Monoclinic Fr4Mg2Se3O from first principles

This crystal was modelled from Fr2MgS2 (Ibam; itself a constructed crystal) by replacing 75% of the S by Se in an ordered pattern, then replacing S by O.

Method
We optimised the atoms and lattice with plane-wave r2SCAN in VASP, keeping the symmetry. We then ran the hybrid HSE06 (VASP) on the result. For comparison we relaxed it with PBEsol (VASP) and the machine-learned potential PET-MAD-S 1.6.

Computing times, on virtual CPUs of a shared Intel Xeon server
Method | k-points | One run
r2SCAN (VASP) | 5×5×5 | 4.4 min on 16 CPUs
PBEsol (VASP) | 5×5×5 | 3.3 min on 8 CPUs
MS2 (VASP) | 5×5×5 | 20 min on 2 CPUs
mTASK (VASP) | 5×5×5 | 18 min on 2 CPUs
PBEsol0 (VASP) | 3×3×3 | 8.7 min on 16 CPUs
HSE06 (VASP) | 3×3×3 | 9.2 min on 16 CPUs
PET-MAD-S 1.6 | n/a | under 1 s on 1 CPU
One run is the wall time to compute the 10-atom cell from scratch, at fixed geometry with those k-points, plus any analysis of its bands, orbitals and charges, which differs between methods.

Structure
The crystal is monoclinic (Cm). Its primitive cell in extended XYZ format, in Å:
10
Lattice="-4.6537 7.2391 3.1941 4.6537 -7.2391 3.1941 3.5143 6.6575 -3.1941" pbc="T T T"
Mg 0.066 0.129 4.659
Mg 0.066 0.129 1.729
O 1.094 0.878 3.194
Se 1.872 5.477 0
Se -3.371 5.807 3.194
Se 3.604 -5.447 3.194
Fr 0.917 3.978 3.194
Fr 2.756 2.011 0
Fr 0.642 8.823 0
Fr 2.898 -1.814 3.194

Properties
Band gap (eV): r2SCAN gives 2.20, HSE06 gives 2.57, PBEsol gives 1.70
Formation energy (eV/atom): r2SCAN gives −1.510, PBEsol gives −1.300
Volume per atom (Å³): r2SCAN gives 36.04, PBEsol gives 34.36, PET-MAD-S 1.6 gives 36.67
Harmonic-mean electron mass (m_e): r2SCAN gives 0.252, PBEsol gives 0.212
Harmonic-mean hole mass (m_e): r2SCAN gives 2.84, PBEsol gives 1.81

In r2SCAN the gap is indirect; the valence edge is mainly Se p; the conduction edge is mainly Fr s and Se s. mTASK in the program VASP disagrees on the band gap, giving 4.92 eV.

Stability
At 0 K, PET-MAD-S 1.6 finds it unstable against strain.